Relaxed point defects in BaLa3Zn4 (Im-3m)

Each is one defect in a periodic cell, named by the atoms that it adds and removes. Nearby atoms may have rearranged, and its site needn't be the most stable one. Unless it was free, the lattice is the bulk crystal's, which may come from another functional.

One Ba vacancy (Ba5La18Zn24), relaxed in r2SCAN:
47
Lattice="-7.6393 0 7.6393 3.8196 -11.4589 3.8196 15.2785 -22.9178 15.2785" pbc="T T T"
Zn 1.91 -5.729 1.91
La -0.037 -3.797 3.735
La 3.82 -7.565 3.82
La -3.82 0 3.82
Zn 5.226 -12.867 5.226
Zn 5.226 -10.051 5.226
Zn 2.406 -10.048 5.234
Zn -1.91 -5.729 5.729
Ba 7.639 -15.12 7.639
La 7.639 -11.459 7.639
Ba 0 -7.807 7.639
La -3.904 -3.797 7.603
La 3.824 -11.459 7.693
Zn 9.549 -17.188 9.549
Zn 5.731 -17.088 9.547
Zn 5.659 -13.475 9.619
Zn 1.975 -13.435 9.615
Zn 1.975 -9.483 9.615
Zn -2.406 -10.048 10.045
La 7.603 -19.12 11.374
Ba 11.459 -19.257 11.459
La 3.82 -15.375 11.459
La 7.724 -15.256 11.495
La 0.054 -11.459 11.463
Ba 3.82 -11.459 11.459
Zn 1.98 -13.475 13.298
Zn 9.479 -20.902 13.439
Zn 9.551 -17.289 13.367
Zn 5.729 -17.188 13.369
Zn 1.908 -17.088 13.37
Zn 13.872 -24.326 13.872
Zn 13.872 -21.51 13.872
La 3.735 -19.12 15.242
La 15.279 -26.812 15.279
La 11.405 -22.918 15.274
La 7.639 -19.002 15.279
La 3.856 -15.256 15.363
Zn 13.865 -24.329 16.693
Zn 9.484 -24.894 17.123
Zn 5.8 -20.902 17.118
Zn 9.484 -20.942 17.123
Zn 5.728 -17.289 17.19
La 7.635 -22.918 19.045
La 15.363 -30.579 19.135
Ba 11.459 -26.57 19.098
Zn 9.053 -24.329 21.504
La 11.495 -30.579 23.002

One La vacancy (Ba6La17Zn24), relaxed in r2SCAN:
47
Lattice="-7.6393 0 7.6393 3.8196 -11.4589 3.8196 15.2785 -22.9178 15.2785" pbc="T T T"
La 0 -3.697 3.82
La 3.823 -7.639 3.992
Zn 1.817 -9.733 5.568
Zn 1.817 -5.545 5.568
Zn 5.658 -13.209 5.714
Zn -1.808 -5.907 5.81
La 3.82 -11.318 7.639
La -3.82 -3.814 7.639
Ba 0.592 -7.639 7.682
Zn 5.729 -13.369 9.549
Zn -1.826 -9.449 9.494
Zn -1.826 -5.83 9.494
Zn 1.981 -13.209 9.564
Zn 1.847 -9.796 9.731
Ba 10.867 -19.098 11.416
La 3.751 -15.269 11.442
La 7.639 -15.419 11.459
La 0 -11.54 11.459
Zn -1.847 -9.796 13.187
Zn 13.267 -20.831 13.288
Zn 13.297 -24.987 13.353
Zn 1.91 -13.369 13.369
Zn 9.642 -21.192 13.53
Zn 5.667 -16.941 13.551
La 7.636 -19.098 15.106
Ba -0.076 -15.304 15.087
La 11.459 -23.041 15.279
La 3.82 -19.098 15.279
La 3.82 -15.198 15.279
Ba 7.716 -22.893 15.47
Zn 1.972 -16.941 17.007
Zn 17.086 -28.825 17.107
Zn 9.62 -24.987 17.204
Zn 13.369 -24.828 17.188
Zn 5.646 -20.908 17.243
Zn 5.646 -17.289 17.243
Zn 13.461 -28.463 17.349
Zn 9.651 -20.831 17.269
La 15.279 -30.557 19.098
La 3.888 -22.927 19.115
La 7.639 -22.924 19.098
La 11.39 -22.927 19.081
Ba 11.535 -26.763 19.29
Zn 9.549 -24.828 21.008
Ba 7.563 -22.893 22.726
La 11.459 -30.557 22.918
La 7.708 -26.728 22.935

One Zn vacancy (Ba6La18Zn23), relaxed in r2SCAN:
47
Lattice="-7.6393 0 7.6393 3.8196 -11.4589 3.8196 15.2785 -22.9178 15.2785" pbc="T T T"
La 3.766 -7.558 3.766
La -0.008 -3.825 3.817
Ba 3.943 -11.314 3.943
Zn 5.73 -13.416 5.73
Zn 1.874 -9.535 5.745
Zn -1.912 -5.713 5.727
Ba 7.639 -15.279 7.639
Ba -0.018 -7.633 7.622
La -3.822 -3.825 7.632
La 3.775 -11.512 7.703
La 7.693 -11.54 7.693
Zn 9.549 -17.141 9.549
Zn -1.894 -9.535 9.513
Zn 1.91 -9.549 9.549
Zn 5.722 -17.177 9.557
Zn 1.928 -13.392 9.567
Zn 5.721 -13.38 9.556
Ba 11.335 -19.244 11.335
La 0.064 -11.512 11.415
La 7.576 -19.045 11.503
La 3.82 -15.279 11.459
La 7.641 -15.274 11.467
Zn 9.586 -17.216 13.329
Zn 13.439 -24.796 13.439
Zn 9.533 -21.022 13.405
Zn 13.369 -21.008 13.369
Zn 1.918 -17.177 13.362
Zn 5.711 -17.165 13.35
Zn 1.917 -13.38 13.361
La 3.864 -19.045 15.215
La 15.279 -26.737 15.279
Ba 7.657 -22.924 15.296
La 11.481 -22.93 15.282
La 7.638 -19.071 15.277
La 3.827 -15.274 15.281
Zn 17.118 -28.679 17.118
Zn 9.551 -24.844 17.19
Zn 13.409 -24.8 17.152
Zn 5.765 -21.022 17.173
Zn 9.549 -21.008 17.188
Zn 5.689 -17.216 17.225
La 15.275 -30.544 19.077
Ba 11.459 -26.737 19.098
La 7.643 -22.93 19.12
La 11.46 -22.945 19.1
Zn 9.512 -24.8 21.048
La 11.437 -30.544 22.914
